Relaxed structures: P63/mmc MoS2(0001) on Aem2 Bi2TeO5(100)

5 cells of MoS2(0001) on 1 of Bi2TeO5(100), with [1-100] along [001]; the film is strained by +3.6% and −0.1% in the plane and −0.3% along its normal. The learned potential PET-MAD placed the film on the substrate, for up to three pairs of terminations. DFT then relaxed up to 6 Å on each side of the interface, with the rest of the substrate held and the rest of the film rigid, and the same atoms of each slab alone.

The strained slab of P63/mmc MoS2(0001) alone (20 Mo and 40 S atoms), relaxed in r2SCAN+rVV10:
60
Lattice="5.4944 0 0 2.7472 8.2197 0 0 0 34.56" pbc="T T F"
S 3.913 0.801 6.505
S 1.166 2.445 6.505
S 3.913 4.089 6.505
S 6.66 5.732 6.505
S 3.913 7.377 6.505
Mo 5.755 0.801 8.042
Mo 3.008 2.445 8.042
Mo 5.755 4.088 8.042
Mo 3.008 5.732 8.042
Mo 5.755 7.376 8.041
S 3.912 0.8 9.579
S 1.165 2.445 9.579
S 3.913 4.088 9.579
S 6.659 5.732 9.579
S 3.913 7.376 9.579
S 5.746 0.797 12.648
S 2.998 2.441 12.648
S 5.746 4.085 12.648
S 2.998 5.728 12.648
S 5.746 7.372 12.648
Mo 3.903 0.797 14.189
Mo 1.155 2.441 14.189
Mo 3.903 4.085 14.189
Mo 6.65 5.729 14.189
Mo 3.903 7.373 14.189
S 5.745 0.797 15.732
S 2.997 2.441 15.732
S 5.745 4.085 15.732
S 2.998 5.729 15.732
S 5.745 7.372 15.732
S 3.905 0.797 18.826
S 1.158 2.441 18.826
S 3.905 4.085 18.826
S 6.653 5.729 18.826
S 3.905 7.373 18.826
Mo 5.749 0.796 20.368
Mo 3.002 2.44 20.368
Mo 5.749 4.084 20.368
Mo 3.002 5.728 20.368
Mo 5.749 7.372 20.368
S 3.907 0.795 21.91
S 1.159 2.439 21.91
S 3.907 4.083 21.91
S 6.654 5.727 21.91
S 3.907 7.371 21.91
S 5.737 0.8 24.959
S 2.989 2.444 24.959
S 5.737 4.088 24.959
S 2.989 5.732 24.959
S 5.737 7.376 24.959
Mo 3.893 0.799 26.501
Mo 1.146 2.443 26.501
Mo 3.893 4.087 26.501
Mo 6.641 5.731 26.501
Mo 3.893 7.375 26.501
S 5.736 0.799 28.041
S 2.989 2.443 28.041
S 5.736 4.087 28.041
S 2.989 5.731 28.041
S 5.736 7.375 28.041
